Relaxed structures: F-43m CdS(111)B on P63/mmc CaIn2P2(0001)

4 cells of CdS(111)B on 4 of CaIn2P2(0001), with [10-1] along [11-20]; the film is strained by −2.6% and −2.6% in the plane and +2.5% along its normal. The learned potential PET-MAD placed the film on the substrate, for up to three pairs of terminations. DFT then relaxed up to 6 Å on each side of the interface, with the rest of the substrate held and the rest of the film rigid, and the same atoms of each slab alone.

The interface (12 Ca, 28 Cd, 24 In, 24 P and 28 S atoms), relaxed in r2SCAN+rVV10:
116
Lattice="8.0712 0 0 -4.0356 6.9899 0 0 0 64" pbc="T T F"
In 2.017 1.164 7.555
In 6.053 1.164 7.555
In 0 4.659 7.555
In 4.035 4.659 7.555
P 0.001 2.332 8.811
P 4.036 2.332 8.811
P -2.017 5.827 8.811
P 2.019 5.827 8.811
Ca 0.002 0.003 10.539
Ca 4.037 0.003 10.539
Ca -2.016 3.498 10.539
Ca 2.019 3.498 10.539
P 2.018 1.165 12.356
P 6.053 1.165 12.356
P 0 4.66 12.356
P 4.036 4.66 12.356
In 0 2.33 13.533
In 4.036 2.33 13.533
In -2.018 5.825 13.533
In 2.018 5.825 13.533
In 0 2.33 16.313
In 4.036 2.33 16.313
In -2.018 5.825 16.313
In 2.018 5.825 16.313
P 2.018 1.165 17.49
P 6.053 1.165 17.49
P 0 4.66 17.49
P 4.036 4.66 17.49
Ca 0 0 19.279
Ca 4.036 0 19.279
Ca -2.018 3.495 19.279
Ca 2.018 3.495 19.279
P 0 2.33 21.067
P 4.036 2.33 21.067
P -2.018 5.825 21.067
P 2.018 5.825 21.067
In 2.018 1.165 22.244
In 6.053 1.165 22.244
In 0 4.66 22.244
In 4.036 4.66 22.244
In 2.018 1.165 25.024
In 6.053 1.165 25.024
In 0 4.66 25.024
In 4.036 4.66 25.024
P 0 2.33 26.201
P 4.036 2.33 26.201
P -2.018 5.825 26.201
P 2.018 5.825 26.201
Ca 4.028 0.026 27.998
Ca -0.009 0.081 27.963
Ca 2.039 3.507 27.972
Ca 6.031 3.506 27.973
P 4.042 4.788 29.626
P -0.001 4.623 29.819
P 2.088 1.238 29.868
P 5.947 1.242 29.882
In 2.037 5.849 30.832
In -2.027 5.856 30.834
In -0.013 2.267 30.934
In 4.017 2.595 31.2
S -2.083 5.612 33.282
S 2.122 5.578 33.274
S 0.019 1.963 33.371
Cd 4.079 3.836 33.783
Cd 0.013 4.388 34.085
Cd 2.73 0.99 34.191
Cd 5.591 1.015 34.173
S 4.067 4.352 36.368
S 1.989 0.967 36.637
S 0.028 4.518 36.596
S 6.14 0.956 36.66
Cd 2.053 3.321 37.498
Cd 6.075 3.319 37.499
Cd 4.072 6.637 37.467
Cd 0.019 6.873 37.52
S 2.058 3.277 40.024
S 6.094 3.277 40.024
S 0.04 6.772 40.024
S 4.076 6.772 40.024
Cd 0.041 2.112 40.968
Cd 4.077 2.112 40.968
Cd -1.976 5.607 40.968
Cd 2.059 5.607 40.968
S 0.041 2.113 43.493
S 4.076 2.113 43.493
S -1.977 5.607 43.493
S 2.058 5.607 43.493
Cd 2.059 0.947 44.437
Cd 6.095 0.947 44.437
Cd 0.041 4.442 44.437
Cd 4.077 4.442 44.437
S 2.058 0.948 46.962
S 6.094 0.948 46.962
S 0.04 4.442 46.962
S 4.076 4.442 46.962
Cd 2.059 3.277 47.907
Cd 6.095 3.277 47.907
Cd 0.041 6.772 47.907
Cd 4.077 6.772 47.907
S 2.058 3.277 50.432
S 6.094 3.277 50.432
S 0.04 6.772 50.432
S 4.076 6.772 50.432
Cd 0.042 2.1 51.29
Cd -1.986 5.612 51.282
Cd 2.068 5.611 51.285
Cd 4.076 2.112 51.637
S 0.037 2.085 53.78
S -2.033 5.658 53.77
S 2.096 5.655 53.774
Cd 0.031 4.468 54.007
S 4.069 2.126 54.4
Cd 1.86 0.856 55.084
Cd 6.28 0.86 55.071
Cd 4.067 4.676 55.067
S 4.069 6.788 56.58

The strained slab of F-43m CdS(111)B alone (28 Cd and 28 S atoms), relaxed in r2SCAN+rVV10:
56
Lattice="8.0712 0 0 -4.0356 6.9899 0 0 0 38.4" pbc="T T F"
S -0.012 2.389 7.402
S -1.968 5.78 7.402
S 1.948 5.785 7.402
Cd 1.644 0.946 8.466
Cd 6.404 0.949 8.472
Cd -0.01 4.651 8.475
Cd 4.024 5.071 8.469
S 2.032 1.167 10.958
S 6.035 1.166 10.964
S 4.033 4.635 10.961
S -0.002 4.651 11.016
Cd -2.012 3.495 11.909
Cd 2.005 3.493 11.909
Cd -0.005 6.971 11.908
Cd 4.033 6.984 11.911
S -2.004 3.482 14.434
S 2.032 3.482 14.434
S -4.022 6.977 14.434
S 0.014 6.977 14.434
Cd 0.014 2.316 15.379
Cd 4.05 2.316 15.379
Cd -2.003 5.811 15.379
Cd 2.032 5.811 15.379
S 0.014 2.317 17.904
S 4.049 2.317 17.904
S -2.004 5.812 17.904
S 2.032 5.812 17.904
Cd 2.032 1.151 18.848
Cd 6.068 1.151 18.848
Cd 0.015 4.646 18.848
Cd 4.05 4.646 18.848
S 2.031 1.152 21.373
S 6.067 1.152 21.373
S 0.014 4.647 21.373
S 4.049 4.647 21.373
Cd -2.003 3.481 22.317
Cd 2.032 3.481 22.317
Cd -4.021 6.976 22.317
Cd 0.014 6.976 22.317
S -2.004 3.482 24.843
S 2.032 3.482 24.843
S -4.022 6.977 24.843
S 0.014 6.977 24.843
Cd 0.016 2.304 25.701
Cd -2.013 5.817 25.692
Cd 2.041 5.816 25.696
Cd 4.049 2.317 26.048
S 0.011 2.289 28.191
S -2.06 5.862 28.181
S 2.069 5.859 28.185
Cd 0.004 4.672 28.417
S 4.043 2.33 28.81
Cd 1.833 1.06 29.495
Cd 6.253 1.064 29.482
Cd 4.04 4.88 29.478
S 0.007 0.002 30.991

The interface (12 Ca, 28 Cd, 24 In, 24 P and 28 S atoms), relaxed in r2SCAN+rVV10:
116
Lattice="8.0712 0 0 -4.0356 6.9899 0 0 0 60.48" pbc="T T F"
In 2.017 1.164 6.562
In 6.053 1.164 6.562
In 0 4.659 6.562
In 4.035 4.659 6.562
P 0.001 2.332 7.818
P 4.036 2.332 7.818
P -2.017 5.827 7.818
P 2.019 5.827 7.818
Ca 0.002 0.003 9.546
Ca 4.037 0.003 9.546
Ca -2.016 3.498 9.546
Ca 2.019 3.498 9.546
P 2.018 1.165 11.363
P 6.053 1.165 11.363
P 0 4.66 11.363
P 4.036 4.66 11.363
In 0 2.33 12.54
In 4.036 2.33 12.54
In -2.018 5.825 12.54
In 2.018 5.825 12.54
In 0 2.33 15.32
In 4.036 2.33 15.32
In -2.018 5.825 15.32
In 2.018 5.825 15.32
P 2.018 1.165 16.497
P 6.053 1.165 16.497
P 0 4.66 16.497
P 4.036 4.66 16.497
Ca 0 0 18.285
Ca 4.036 0 18.285
Ca -2.018 3.495 18.285
Ca 2.018 3.495 18.285
P 0 2.33 20.074
P 4.036 2.33 20.074
P -2.018 5.825 20.074
P 2.018 5.825 20.074
In 2.018 1.165 21.251
In 6.053 1.165 21.251
In 0 4.66 21.251
In 4.036 4.66 21.251
In 2.018 1.165 24.031
In 6.053 1.165 24.031
In 0 4.66 24.031
In 4.036 4.66 24.031
P 0 2.33 25.208
P 4.036 2.33 25.208
P -2.018 5.825 25.208
P 2.018 5.825 25.208
Ca 4.055 0.038 26.953
Ca -2.005 3.522 26.956
Ca 2.001 3.499 27.011
Ca 4.027 6.978 27.03
P -0.019 4.761 28.609
P 2.025 1.06 28.869
P 6.109 1.286 28.887
P 4.016 4.589 28.854
In -2.002 5.683 29.921
In 4.008 2.256 29.993
In 0.088 2.456 30.013
In 2.027 5.964 30.05
Cd 1.423 3.977 31.8
S 3.598 2.023 32.597
S -2.298 5.469 32.595
S -0.674 1.724 32.947
Cd 1.511 0.795 33.728
Cd 5.398 0.652 33.904
Cd 3.867 4.311 33.858
Cd -0.756 3.969 34.033
S 1.493 5.171 33.982
S 1.562 0.652 36.292
S 3.621 4.129 36.405
S 5.558 0.666 36.468
S -0.517 4.127 36.523
Cd 1.541 2.974 37.355
Cd 5.576 2.974 37.355
Cd -0.477 6.469 37.355
Cd 3.558 6.469 37.355
S 1.54 2.974 39.881
S 5.575 2.974 39.881
S -0.478 6.469 39.881
S 3.558 6.469 39.881
Cd -0.477 1.809 40.825
Cd 3.558 1.809 40.825
Cd -2.495 5.304 40.825
Cd 1.54 5.304 40.825
S -0.478 1.809 43.35
S 3.557 1.809 43.35
S -2.496 5.304 43.35
S 1.54 5.304 43.35
Cd 1.541 0.644 44.294
Cd 5.576 0.644 44.294
Cd -0.477 4.139 44.294
Cd 3.558 4.139 44.294
S 1.54 0.644 46.82
S 5.575 0.644 46.82
S -0.478 4.139 46.82
S 3.558 4.139 46.82
Cd 1.541 2.974 47.764
Cd 5.576 2.974 47.764
Cd -0.477 6.469 47.764
Cd 3.558 6.469 47.764
S 1.529 2.979 50.267
S 5.567 2.982 50.268
S -0.486 6.475 50.268
S 3.553 6.47 50.326
Cd 3.549 1.817 51.18
Cd -0.488 1.847 51.255
Cd -2.467 5.291 51.268
Cd 1.502 5.292 51.255
S 3.543 1.825 53.734
S -0.497 2.113 53.778
S -2.26 5.177 53.792
S 1.274 5.171 53.779
Cd 1.364 0.57 53.898
Cd 5.721 0.561 53.896
Cd 3.543 4.341 53.898

The strained slab of F-43m CdS(111)B alone (28 Cd and 28 S atoms), relaxed in r2SCAN+rVV10:
56
Lattice="8.0712 0 0 -4.0356 6.9899 0 0 0 35.84" pbc="T T F"
Cd 1.56 3.022 6.885
S -2.466 5.347 7.8
S 3.516 1.893 7.942
S -0.387 1.89 7.951
S 1.567 5.274 7.953
Cd 5.594 0.693 8.735
Cd 1.563 0.517 8.979
Cd -0.602 4.27 8.984
Cd 3.733 4.271 8.979
S 5.611 0.684 11.318
S 1.576 0.684 11.481
S -0.442 4.179 11.485
S 3.593 4.179 11.482
Cd 1.574 3.014 12.369
Cd 5.61 3.014 12.369
Cd -0.443 6.509 12.369
Cd 3.592 6.509 12.369
S 1.574 3.015 14.895
S 5.609 3.015 14.895
S -0.444 6.51 14.895
S 3.592 6.51 14.895
Cd -0.443 1.849 15.839
Cd 3.592 1.849 15.839
Cd -2.461 5.345 15.839
Cd 1.575 5.345 15.839
S -0.444 1.85 18.364
S 3.591 1.85 18.364
S -2.462 5.345 18.364
S 1.574 5.345 18.364
Cd 1.575 0.685 19.308
Cd 5.61 0.685 19.308
Cd -0.443 4.179 19.308
Cd 3.592 4.179 19.308
S 1.574 0.685 21.834
S 5.609 0.685 21.834
S -0.444 4.18 21.834
S 3.591 4.18 21.834
Cd 1.574 3.014 22.778
Cd 5.61 3.014 22.778
Cd -0.443 6.509 22.778
Cd 3.592 6.509 22.778
S 1.563 3.019 25.281
S 5.601 3.023 25.282
S -0.452 6.516 25.282
S 3.587 6.511 25.34
Cd 3.583 1.857 26.194
Cd -0.454 1.887 26.269
Cd -2.433 5.332 26.282
Cd 1.536 5.332 26.269
S 3.577 1.866 28.748
S -0.463 2.154 28.792
S -2.226 5.218 28.806
S 1.308 5.212 28.793
Cd 1.398 0.611 28.912
Cd 5.755 0.602 28.91
Cd 3.577 4.382 28.912
